Relaxed structures from a DFT study of an adatom of Cs on free-standing monolayer 2H-WS2

They can include metastable forms and reference structures, such as a clean host or a free molecule. Learned potentials proposed many of the starting structures, and made any amorphous part.

A slab (CsS72W36, net moment 1 μB), relaxed in HSE06:
109
Lattice="18.9535 0 0 -9.4768 16.4142 0 0 0 19" pbc="T T F"
S 0.001 1.827 6.51
S 3.164 1.826 6.502
S 6.322 1.824 6.502
S 9.478 1.825 6.499
S 12.634 1.824 6.502
S 15.791 1.827 6.502
S -1.582 4.562 6.5
S 1.583 4.561 6.501
S 4.741 4.561 6.501
S 7.898 4.559 6.499
S 11.057 4.559 6.499
S 14.213 4.562 6.502
S -3.159 7.297 6.498
S 0 7.297 6.499
S 3.159 7.296 6.498
S 6.319 7.294 6.499
S 9.476 7.294 6.499
S 12.634 7.295 6.499
S -4.739 10.031 6.498
S -1.58 10.032 6.497
S 1.58 10.031 6.497
S 4.737 10.03 6.498
S 7.896 10.027 6.502
S 11.056 10.028 6.502
S -6.319 12.763 6.501
S -3.159 12.767 6.5
S 0 12.768 6.497
S 3.159 12.767 6.499
S 6.318 12.763 6.501
S 9.476 12.761 6.502
S -7.895 15.501 6.511
S -4.736 15.504 6.501
S -1.578 15.502 6.499
S 1.58 15.503 6.498
S 4.737 15.504 6.501
S 7.896 15.501 6.511
W 0.001 0 8.062
W 3.169 0.006 8.058
W 6.322 -0.001 8.057
W 9.477 0 8.055
W 12.633 -0.001 8.056
W 15.786 0.006 8.058
W 1.591 2.742 8.057
W 4.743 2.738 8.059
W 7.9 2.737 8.056
W 11.055 2.737 8.056
W 14.212 2.738 8.059
W 17.365 2.742 8.058
W -3.161 5.476 8.056
W 0 5.473 8.056
W 3.161 5.475 8.056
W 6.32 5.472 8.056
W 9.477 5.471 8.056
W 12.634 5.473 8.056
W -4.739 8.207 8.055
W -1.58 8.209 8.054
W 1.58 8.209 8.053
W 4.738 8.207 8.054
W 7.897 8.204 8.056
W 11.056 8.204 8.056
W -6.316 10.939 8.057
W -3.159 10.942 8.054
W 0 10.943 8.053
W 3.158 10.942 8.054
W 6.315 10.939 8.056
W 9.476 10.938 8.059
W -4.738 13.678 8.057
W -1.578 13.679 8.054
W 1.579 13.679 8.054
W 4.738 13.678 8.056
W 7.897 13.667 8.058
W 11.056 13.667 8.058
S 0.001 1.842 9.605
S 3.166 1.828 9.616
S 6.325 1.824 9.612
S 9.478 1.824 9.612
S 12.631 1.824 9.612
S 15.79 1.828 9.616
S -1.583 4.567 9.612
S 1.583 4.566 9.611
S 4.741 4.565 9.612
S 7.898 4.559 9.612
S 11.056 4.56 9.612
S 14.212 4.565 9.612
S -3.159 7.299 9.611
S 0 7.299 9.609
S 3.158 7.298 9.61
S 6.318 7.294 9.611
S 9.476 7.294 9.612
S 12.635 7.295 9.612
S -4.736 10.03 9.611
S -1.579 10.032 9.609
S 1.579 10.032 9.609
S 4.735 10.03 9.611
S 7.893 10.025 9.612
S 11.058 10.025 9.612
S -6.315 12.76 9.612
S -3.156 12.765 9.61
S 0 12.767 9.609
S 3.156 12.765 9.609
S 6.314 12.76 9.612
S 9.476 12.759 9.616
S -7.882 15.494 9.605
S -4.731 15.502 9.612
S -1.577 15.501 9.611
S 1.578 15.501 9.611
S 4.732 15.502 9.612
S 7.883 15.494 9.605
Cs 0.002 0.004 12.503

A slab (CsS72W36, charge +1), relaxed in rev-vdW-DF2:
109
Lattice="19.0394 0 0 -9.5197 16.4886 0 0 0 19" pbc="T T F"
S 0 1.832 6.416
S 3.176 1.833 6.409
S 6.347 1.833 6.405
S 9.52 1.833 6.402
S 12.694 1.834 6.405
S 15.865 1.834 6.409
S -1.588 4.58 6.406
S 1.588 4.579 6.406
S 4.761 4.579 6.405
S 7.934 4.58 6.402
S 11.106 4.58 6.402
S 14.278 4.58 6.405
S -3.175 7.327 6.402
S 0 7.327 6.402
S 3.174 7.327 6.402
S 6.348 7.327 6.402
S 9.52 7.327 6.402
S 12.692 7.327 6.402
S -4.761 10.076 6.402
S -1.587 10.076 6.4
S 1.588 10.076 6.4
S 4.761 10.076 6.402
S 7.934 10.075 6.405
S 11.105 10.075 6.405
S -6.348 12.823 6.406
S -3.174 12.825 6.402
S 0.001 12.825 6.4
S 3.175 12.826 6.402
S 6.348 12.824 6.406
S 9.52 12.822 6.409
S -7.933 15.572 6.416
S -4.76 15.574 6.406
S -1.586 15.574 6.402
S 1.588 15.574 6.402
S 4.761 15.574 6.407
S 7.934 15.573 6.416
W 0 0 7.99
W 3.18 0.003 7.985
W 6.349 0.001 7.98
W 9.52 0.001 7.978
W 12.692 0.001 7.98
W 15.861 0.003 7.986
W 4.763 2.75 7.984
W 7.935 2.749 7.979
W 11.106 2.749 7.979
W 1.593 2.752 7.985
W 14.277 2.75 7.984
W 17.448 2.752 7.985
W -3.175 5.498 7.98
W 0 5.497 7.98
W 3.176 5.498 7.98
W 6.348 5.496 7.979
W 9.52 5.496 7.978
W 12.691 5.497 7.979
W -4.761 8.244 7.978
W -1.587 8.245 7.976
W 1.587 8.245 7.976
W 4.761 8.244 7.978
W 7.933 8.242 7.979
W 11.106 8.242 7.979
W -6.347 10.989 7.98
W -3.173 10.992 7.976
W 0 10.993 7.975
W 3.174 10.992 7.977
W 6.347 10.99 7.98
W 9.52 10.988 7.984
W -4.759 13.74 7.981
W -1.586 13.741 7.976
W 1.587 13.741 7.977
W 4.76 13.74 7.981
W 7.933 13.734 7.986
W 11.107 13.733 7.985
S 0.001 1.844 9.558
S 3.179 1.835 9.562
S 6.352 1.833 9.557
S 9.52 1.832 9.554
S 12.689 1.833 9.557
S 15.861 1.836 9.562
S -1.589 4.587 9.557
S 1.589 4.587 9.557
S 4.763 4.584 9.557
S 7.934 4.58 9.555
S 11.105 4.581 9.555
S 14.276 4.584 9.557
S -3.174 7.331 9.553
S 0 7.332 9.553
S 3.174 7.331 9.553
S 6.346 7.328 9.554
S 9.52 7.326 9.555
S 12.693 7.328 9.554
S -4.758 10.075 9.553
S -1.586 10.077 9.551
S 1.586 10.077 9.551
S 4.758 10.075 9.553
S 7.931 10.071 9.557
S 11.108 10.071 9.557
S -6.342 12.818 9.557
S -3.17 12.823 9.553
S 0 12.824 9.551
S 3.171 12.823 9.553
S 6.342 12.819 9.557
S 9.52 12.818 9.562
S -7.922 15.566 9.557
S -4.752 15.571 9.557
S -1.584 15.572 9.553
S 1.585 15.572 9.554
S 4.754 15.571 9.557
S 7.924 15.567 9.558
Cs -9.508 16.486 12.6

A slab (CsS72W36, net moment 1 μB), relaxed in rev-vdW-DF2:
109
Lattice="19.0394 0 0 -9.5197 16.4886 0 0 0 19" pbc="T T F"
S 0 1.835 6.499
S 3.179 1.835 6.492
S 6.35 1.834 6.495
S 9.519 1.834 6.494
S 12.69 1.834 6.495
S 15.861 1.836 6.492
S -1.59 4.583 6.492
S 1.59 4.584 6.492
S 4.763 4.582 6.495
S 7.934 4.581 6.494
S 11.106 4.581 6.495
S 14.276 4.582 6.495
S -3.174 7.33 6.492
S 0 7.33 6.492
S 3.174 7.329 6.492
S 6.348 7.328 6.494
S 9.519 7.328 6.494
S 12.691 7.327 6.494
S -4.76 10.075 6.492
S -1.587 10.076 6.491
S 1.587 10.077 6.491
S 4.759 10.075 6.492
S 7.933 10.073 6.495
S 11.107 10.073 6.495
S -6.345 12.82 6.492
S -3.172 12.824 6.492
S 0 12.825 6.491
S 3.172 12.824 6.492
S 6.346 12.821 6.492
S 9.519 12.818 6.492
S -7.93 15.572 6.499
S -4.756 15.574 6.492
S -1.585 15.573 6.492
S 1.586 15.574 6.492
S 4.755 15.574 6.492
S 7.931 15.571 6.499
W 0 0 8.068
W 3.184 0.006 8.065
W 6.35 0.001 8.067
W 9.52 0.001 8.066
W 12.689 0.001 8.067
W 15.856 0.006 8.064
W 7.935 2.75 8.068
W 11.104 2.75 8.068
W 1.597 2.754 8.065
W 4.763 2.751 8.069
W 14.276 2.75 8.069
W 17.443 2.755 8.065
W -3.175 5.5 8.067
W -0.001 5.499 8.065
W 3.175 5.5 8.067
W 6.349 5.497 8.068
W 9.52 5.497 8.069
W 12.691 5.498 8.068
W -4.761 8.244 8.067
W -1.587 8.245 8.065
W 1.587 8.245 8.065
W 4.761 8.244 8.067
W 7.933 8.242 8.068
W 11.106 8.242 8.068
W -6.345 10.989 8.067
W -3.173 10.992 8.065
W 0 10.993 8.065
W 3.173 10.992 8.065
W 6.345 10.99 8.067
W 9.52 10.989 8.069
W -4.758 13.74 8.065
W -1.586 13.741 8.065
W 1.586 13.741 8.065
W 4.758 13.739 8.065
W 7.933 13.729 8.065
W 11.106 13.729 8.065
S 3.178 1.834 9.642
S 6.351 1.833 9.641
S 9.519 1.833 9.641
S 12.689 1.832 9.641
S 15.862 1.835 9.642
S 0 1.85 9.628
S -1.589 4.586 9.638
S 1.59 4.586 9.638
S 4.762 4.584 9.641
S 7.934 4.58 9.642
S 11.106 4.581 9.642
S 14.277 4.584 9.641
S -3.173 7.331 9.639
S 0 7.331 9.638
S 3.173 7.33 9.639
S 6.347 7.329 9.641
S 9.519 7.328 9.642
S 12.693 7.328 9.641
S -4.758 10.076 9.639
S -1.586 10.076 9.638
S 1.587 10.077 9.638
S 4.758 10.076 9.639
S 7.931 10.072 9.641
S 11.109 10.073 9.641
S -6.343 12.819 9.638
S -3.171 12.824 9.638
S 0 12.825 9.638
S 3.171 12.823 9.638
S 6.343 12.82 9.638
S 9.519 12.82 9.642
S -7.918 15.564 9.628
S -4.754 15.573 9.638
S -1.585 15.571 9.639
S 1.585 15.572 9.639
S 4.754 15.573 9.638
S 7.918 15.563 9.628
Cs 0 0.005 12.509
